Relaxed structures from a DFT study of the reaction O-SiMe2(NMe2)* + NH2 → O-SiMe(NMe2)(CH2)* + NH3 (hydrogen abstraction by a radical; following O-H* + SiMe2(NMe2)2 → O-SiMe2(NMe2)* + HNMe2; the grafted Si is bonded to one O of the surface) on α-cristobalite SiO2(101) with 4.9 single silanols per nm²

They can include metastable forms and reference structures, such as a clean host or a free molecule. Learned potentials proposed many of the starting structures, and made any amorphous part.

A slab (C4H26NO64Si33, net moment 1 μB), relaxed in r2SCAN+rVV10 with the first 40 atoms held:
128
Lattice="12.8567 0 0 -2.0524 12.6918 0 0 0 27.5" pbc="T T F"
H 7.08 2.814 6
H 3.353 5.987 6
H -0.375 9.16 6
H 8.755 12.333 6
H 1.73 0.184 6.474
H 10.859 3.357 6.474
H 7.132 6.53 6.474
H 3.405 9.703 6.474
O 5.86 1.102 7.332
O 2.133 4.275 7.332
O 11.262 7.448 7.332
O 7.535 10.621 7.332
Si 6.589 2.542 7.355
Si 2.862 5.715 7.355
Si -0.866 8.888 7.355
Si 8.264 12.061 7.355
Si 2.254 0.295 7.843
O 9.267 0.518 7.773
Si 11.383 3.467 7.843
O 5.539 3.691 7.773
Si 7.656 6.64 7.843
O 1.812 6.864 7.773
Si 3.929 9.813 7.843
O 10.941 10.037 7.773
O 0 2.816 7.898
O 9.129 5.989 7.898
O 5.402 9.162 7.898
O 1.675 12.335 7.898
Si 5.232 0.017 8.345
O 2.383 1.84 8.29
Si 1.505 3.19 8.345
O 11.512 5.013 8.29
Si 10.634 6.363 8.345
O 7.785 8.186 8.29
Si 6.907 9.536 8.345
O 4.058 11.358 8.29
O 7.806 2.577 8.414
O 4.078 5.75 8.414
O 0.351 8.923 8.414
O 9.481 12.096 8.414
Si 9.108 1.722 8.848
Si 10.777 11.238 8.85
O 10.408 2.678 8.862
Si 5.377 4.89 8.854
O 6.679 5.847 8.864
Si 1.649 8.067 8.857
O 2.955 9.018 8.864
O -0.773 12.189 8.865
O 5.273 0.642 9.829
O 1.534 3.832 9.823
O 10.671 7.009 9.819
O 6.904 10.152 9.839
O 8.935 1.154 10.348
O 5.186 4.297 10.346
O 10.54 10.675 10.344
O 1.446 7.526 10.368
O 0.098 2.148 11.231
O 9.166 5.364 11.203
Si 9.979 6.763 11.248
O 1.762 11.662 11.237
Si 4.601 0.387 11.268
Si 0.871 3.571 11.265
O 5.459 8.535 11.332
Si 6.26 9.943 11.305
O 3.567 1.592 11.572
O -0.156 4.77 11.604
O 8.976 7.981 11.574
O 5.279 11.179 11.643
Si 9.413 1.396 11.876
Si 5.654 4.505 11.884
Si 1.91 7.704 11.912
Si 11.052 10.86 11.868
O -0.332 10.229 12.022
O 10.874 0.768 12.143
O 7.135 3.913 12.134
O 3.377 7.08 12.133
O 9.545 2.967 12.23
O 5.752 6.073 12.246
O -1.669 12.42 12.272
O 5.744 0.422 12.409
Si 12.427 1.119 12.375
O 2.031 3.583 12.393
Si 8.676 4.322 12.351
O 11.128 6.75 12.387
Si 4.921 7.448 12.414
O 2.02 9.258 12.357
O 7.442 9.952 12.412
Si 1.188 10.643 12.364
Si 3.346 2.7 12.733
Si -0.405 5.893 12.746
Si 8.757 9.076 12.749
O 8.342 0.661 12.828
O 4.615 3.698 12.834
O 0.856 6.899 12.843
O 10.028 10.075 12.843
Si 5.054 12.313 12.781
O -0.194 1.814 13.834
O 8.905 5.023 13.809
O 1.304 11.42 13.793
O 5.076 8.025 13.922
H 3.221 0.98 14.146
O 3.015 1.925 14.131
H 9.811 4.979 14.146
H 0.715 1.785 14.162
O -0.757 5.163 14.16
H 8.718 7.391 14.221
H 5.972 8.17 14.249
O 8.454 8.316 14.156
O 4.897 11.622 14.211
H -0.412 4.273 14.293
H 1.858 11.007 14.49
H 6.71 10.154 15.095
H 3.243 9.28 15.301
H 5.067 0.901 15.593
C 3.092 10.218 15.832
Si 4.362 11.546 15.755
C 6.724 10.162 16.183
C 5.753 0.485 16.335
H 6.561 1.208 16.471
H 7.729 10.463 16.499
H 6.555 9.14 16.551
H 2.357 10.158 16.631
N 5.741 11.102 16.687
H 5.203 0.407 17.274
C 5.763 11.237 18.128
H 6.747 11.59 18.459
H 5.019 11.962 18.46
H 5.565 10.285 18.638

A slab (C4H26NO64Si33, net moment 1 μB), relaxed in r2SCAN+rVV10 with the first 40 atoms held:
128
Lattice="12.8567 0 0 -2.0524 12.6918 0 0 0 27.5" pbc="T T F"
H 7.08 2.814 6
H 3.353 5.987 6
H -0.375 9.16 6
H 8.755 12.333 6
H 1.73 0.184 6.474
H 10.859 3.357 6.474
H 7.132 6.53 6.474
H 3.405 9.703 6.474
O 5.86 1.102 7.332
O 2.133 4.275 7.332
O 11.262 7.448 7.332
O 7.535 10.621 7.332
Si 6.589 2.542 7.355
Si 2.862 5.715 7.355
Si -0.866 8.888 7.355
Si 8.264 12.061 7.355
Si 2.254 0.295 7.843
O 9.267 0.518 7.773
Si 11.383 3.467 7.843
O 5.539 3.691 7.773
Si 7.656 6.64 7.843
O 1.812 6.864 7.773
Si 3.929 9.813 7.843
O 10.941 10.037 7.773
O 0 2.816 7.898
O 9.129 5.989 7.898
O 5.402 9.162 7.898
O 1.675 12.335 7.898
Si 5.232 0.017 8.345
O 2.383 1.84 8.29
Si 1.505 3.19 8.345
O 11.512 5.013 8.29
Si 10.634 6.363 8.345
O 7.785 8.186 8.29
Si 6.907 9.536 8.345
O 4.058 11.358 8.29
O 7.806 2.577 8.414
O 4.078 5.75 8.414
O 0.351 8.923 8.414
O 9.481 12.096 8.414
Si 9.108 1.722 8.848
O 10.408 2.678 8.862
Si 5.377 4.89 8.854
O 6.678 5.847 8.864
Si 1.649 8.067 8.857
O 2.955 9.018 8.864
Si 10.777 11.238 8.85
O -0.774 12.189 8.865
O 5.272 0.642 9.829
O 1.533 3.832 9.824
O 10.671 7.009 9.819
O 6.904 10.152 9.839
O 8.935 1.154 10.349
O 5.187 4.296 10.346
O 10.54 10.674 10.344
O 1.446 7.527 10.368
O 0.094 2.149 11.231
O 9.163 5.366 11.203
Si 9.978 6.765 11.247
O 1.759 11.664 11.238
Si 4.6 0.388 11.268
Si 0.869 3.572 11.264
O 5.455 8.539 11.332
Si 6.259 9.945 11.304
O 3.566 1.594 11.571
O -0.157 4.773 11.602
O 8.975 7.984 11.572
O 5.28 11.183 11.641
Si 9.411 1.398 11.877
Si 5.653 4.507 11.884
Si 1.909 7.706 11.912
Si 11.051 10.861 11.868
O -0.334 10.23 12.024
O 10.872 0.77 12.146
O 7.133 3.915 12.137
O 3.376 7.082 12.135
O 9.544 2.97 12.229
O 5.752 6.076 12.242
O -1.671 12.422 12.271
O 5.742 0.421 12.41
Si 12.425 1.121 12.376
O 2.028 3.583 12.393
Si 8.675 4.324 12.351
O 11.126 6.751 12.387
Si 4.92 7.45 12.414
O 2.019 9.26 12.357
O 7.44 9.953 12.413
Si 1.187 10.645 12.366
Si 3.344 2.701 12.733
Si -0.406 5.894 12.745
Si 8.756 9.077 12.748
O 8.339 0.665 12.829
O 4.612 3.703 12.831
O 0.854 6.901 12.843
O 10.026 10.076 12.844
Si 5.052 12.314 12.78
O -0.194 1.815 13.835
O 8.907 5.026 13.808
O 1.303 11.423 13.793
O 5.079 8.025 13.922
H 3.225 0.982 14.148
O 3.015 1.927 14.131
H 9.813 4.981 14.144
H 0.716 1.784 14.162
O -0.759 5.163 14.159
H 8.719 7.389 14.218
H 5.975 8.16 14.25
O 8.454 8.314 14.154
O 4.898 11.62 14.21
H -0.413 4.274 14.293
H 1.856 11.012 14.493
H 6.706 10.148 15.1
H 3.238 9.281 15.301
H 5.107 0.925 15.573
C 3.085 10.221 15.828
Si 4.36 11.543 15.753
C 6.727 10.166 16.187
C 5.76 0.487 16.331
H 6.576 1.192 16.505
H 7.73 10.482 16.494
H 6.572 9.145 16.565
H 2.355 10.158 16.632
N 5.735 11.097 16.688
H 5.176 0.405 17.251
C 5.757 11.236 18.129
H 6.733 11.612 18.458
H 4.996 11.942 18.462
H 5.583 10.279 18.64

A slab (C4H26NO64Si33, net moment 1 μB), relaxed in r2SCAN+rVV10 with the first 40 atoms held:
128
Lattice="12.8567 0 0 -2.0524 12.6918 0 0 0 27.5" pbc="T T F"
H 7.08 2.814 6
H 3.353 5.987 6
H -0.375 9.16 6
H 8.755 12.333 6
H 1.73 0.184 6.474
H 10.859 3.357 6.474
H 7.132 6.53 6.474
H 3.405 9.703 6.474
O 5.86 1.102 7.332
O 2.133 4.275 7.332
O 11.262 7.448 7.332
O 7.535 10.621 7.332
Si 6.589 2.542 7.355
Si 2.862 5.715 7.355
Si -0.866 8.888 7.355
Si 8.264 12.061 7.355
Si 2.254 0.295 7.843
O 9.267 0.518 7.773
Si 11.383 3.467 7.843
O 5.539 3.691 7.773
Si 7.656 6.64 7.843
O 1.812 6.864 7.773
Si 3.929 9.813 7.843
O 10.941 10.037 7.773
O 0 2.816 7.898
O 9.129 5.989 7.898
O 5.402 9.162 7.898
O 1.675 12.335 7.898
Si 5.232 0.017 8.345
O 2.383 1.84 8.29
Si 1.505 3.19 8.345
O 11.512 5.013 8.29
Si 10.634 6.363 8.345
O 7.785 8.186 8.29
Si 6.907 9.536 8.345
O 4.058 11.358 8.29
O 7.806 2.577 8.414
O 4.078 5.75 8.414
O 0.351 8.923 8.414
O 9.481 12.096 8.414
Si 9.107 1.721 8.848
Si 10.776 11.238 8.85
O 10.407 2.678 8.863
Si 5.376 4.888 8.854
O 6.678 5.846 8.865
Si 1.651 8.069 8.862
O 2.957 9.018 8.862
O -0.775 12.189 8.865
O 5.279 0.654 9.822
O 1.533 3.83 9.824
O 10.663 7.004 9.823
O 6.901 10.164 9.833
O 8.934 1.149 10.348
O 5.183 4.282 10.341
O 10.529 10.67 10.34
O 1.469 7.548 10.384
O 0.077 2.162 11.235
O 9.163 5.362 11.219
O 1.774 11.647 11.196
Si 4.593 0.379 11.25
Si 0.868 3.576 11.266
Si 9.977 6.762 11.257
O 5.482 8.519 11.313
Si 6.262 9.939 11.296
O 3.554 1.58 11.556
O -0.142 4.789 11.605
O 8.974 7.979 11.592
O 5.258 11.154 11.648
Si 9.407 1.387 11.877
Si 5.644 4.486 11.88
Si 1.916 7.744 11.934
Si 11.052 10.861 11.859
O -0.333 10.233 12
O 7.128 3.903 12.139
O 10.868 0.765 12.154
O 9.533 2.957 12.235
O 5.734 6.054 12.234
O 3.385 7.128 12.188
O -1.674 12.424 12.252
O 5.738 0.419 12.394
Si 12.422 1.12 12.374
O 2.029 3.574 12.394
Si 8.669 4.314 12.358
O 11.128 6.752 12.394
Si 4.946 7.45 12.416
O 2.011 9.294 12.39
O 7.448 9.973 12.394
Si 1.176 10.684 12.369
Si 3.336 2.676 12.728
Si -0.394 5.908 12.749
Si 8.753 9.093 12.749
O 8.333 0.642 12.823
O 4.612 3.671 12.831
O 10.033 10.077 12.845
Si 5.039 12.3 12.767
O 0.857 6.925 12.851
O 1.241 11.516 13.749
O -0.187 1.802 13.837
O 8.893 5.001 13.823
O 5.192 8.03 13.911
H 3.189 0.933 14.098
O 3.006 1.888 14.117
H 0.728 1.768 14.152
H 9.802 4.968 14.153
O -0.737 5.174 14.165
H 6.109 8.196 14.167
O 8.407 8.355 14.161
O 4.861 11.622 14.216
H -0.389 4.284 14.292
H 8.716 7.449 14.271
H 1.9 11.309 14.513
H 6.049 1.755 14.956
H 3.649 9.3 15.069
H 1.964 9.122 15.574
Si 4.248 11.98 15.691
C 5.901 1.078 15.792
C 2.918 9.596 15.821
N 2.753 11.057 15.83
H 5.558 1.57 16.696
H 0.842 10.978 16.694
H 3.244 9.219 16.798
H 1.639 12.552 16.813
H 5.712 10.378 16.852
C 1.802 11.475 16.864
H 6.408 11.999 16.866
C 5.477 11.438 16.968
H 2.144 11.214 17.873
H 5.101 11.595 17.982

A slab (C4H26NO64Si33, net moment 1 μB), relaxed in r2SCAN+rVV10 with the first 40 atoms held:
128
Lattice="12.8567 0 0 -2.0524 12.6918 0 0 0 27.5" pbc="T T F"
H 7.08 2.814 6
H 3.353 5.987 6
H -0.375 9.16 6
H 8.755 12.333 6
H 1.73 0.184 6.474
H 10.859 3.357 6.474
H 7.132 6.53 6.474
H 3.405 9.703 6.474
O 5.86 1.102 7.332
O 2.133 4.275 7.332
O 11.262 7.448 7.332
O 7.535 10.621 7.332
Si 6.589 2.542 7.355
Si 2.862 5.715 7.355
Si -0.866 8.888 7.355
Si 8.264 12.061 7.355
Si 2.254 0.294 7.843
O 9.266 0.518 7.774
Si 11.383 3.467 7.843
O 5.539 3.691 7.774
Si 7.656 6.64 7.843
O 1.812 6.864 7.774
Si 3.929 9.813 7.843
O 10.942 10.037 7.774
O 0 2.816 7.898
O 9.129 5.989 7.898
O 5.402 9.162 7.898
O 1.675 12.335 7.898
Si 5.232 0.017 8.345
O 2.383 1.84 8.29
Si 1.505 3.19 8.345
O 11.512 5.013 8.29
Si 10.634 6.363 8.345
O 7.785 8.186 8.29
Si 6.907 9.536 8.345
O 4.058 11.358 8.29
O 7.806 2.577 8.414
O 4.078 5.75 8.414
O 0.351 8.923 8.414
O 9.48 12.096 8.414
Si 9.107 1.721 8.849
O 10.408 2.677 8.863
Si 5.376 4.888 8.854
O 6.678 5.846 8.865
Si 1.651 8.069 8.862
O 2.957 9.018 8.862
Si 10.775 11.238 8.85
O -0.775 12.189 8.865
O 5.285 0.652 9.822
O 1.533 3.826 9.827
O 10.661 7.005 9.823
O 6.906 10.161 9.833
O 8.929 1.15 10.348
O 5.181 4.285 10.342
O 10.528 10.673 10.342
O 1.466 7.552 10.386
Si 4.593 0.376 11.248
O 0.068 2.162 11.235
O 9.162 5.362 11.218
O 1.77 11.645 11.188
Si 0.867 3.572 11.268
Si 9.975 6.763 11.256
O 5.478 8.522 11.315
Si 6.26 9.941 11.293
O 3.554 1.579 11.544
O -0.138 4.789 11.609
O 8.972 7.98 11.593
O 5.259 11.162 11.629
Si 9.398 1.387 11.878
Si 5.64 4.489 11.882
Si 1.912 7.749 11.936
Si 11.047 10.865 11.863
O -0.338 10.238 12.007
O 7.124 3.908 12.138
O 10.859 0.762 12.152
O 9.527 2.957 12.237
O 5.727 6.057 12.239
O 3.38 7.132 12.189
O -1.68 12.428 12.258
O 5.729 0.409 12.4
Si 12.411 1.121 12.374
O 2.024 3.556 12.401
Si 8.665 4.316 12.358
O 11.127 6.752 12.392
Si 4.941 7.455 12.418
O 2.006 9.299 12.395
O 7.442 9.973 12.397
Si 1.172 10.69 12.367
Si 3.341 2.667 12.724
Si 8.748 9.093 12.75
O 8.326 0.641 12.825
O 4.606 3.673 12.829
Si -0.396 5.91 12.75
O 10.027 10.079 12.846
Si 5.035 12.294 12.764
O 0.854 6.929 12.853
O 1.238 11.533 13.742
O -0.206 1.806 13.838
O 8.893 5.007 13.821
O 5.182 8.036 13.914
H 3.147 0.892 14.043
O 3.043 1.858 14.11
H 9.803 4.976 14.149
H 0.703 1.767 14.164
O -0.74 5.176 14.166
H 6.097 8.211 14.17
O 8.404 8.356 14.162
O 4.87 11.58 14.196
H -0.396 4.285 14.291
H 8.707 7.447 14.268
H 1.91 11.347 14.502
H 3.56 9.295 15.025
H 5.257 1.562 15.389
H 1.866 9.199 15.531
Si 4.309 11.921 15.701
C 2.846 9.617 15.783
N 2.762 11.085 15.818
C 6.062 1.029 15.889
H 6.725 1.667 16.464
H 5.748 10.21 16.724
H 0.839 11.119 16.66
H 3.153 9.206 16.752
H 6.493 11.803 16.817
C 5.546 11.267 16.911
C 1.832 11.533 16.859
H 1.758 12.621 16.856
H 2.143 11.206 17.859
H 5.202 11.372 17.942
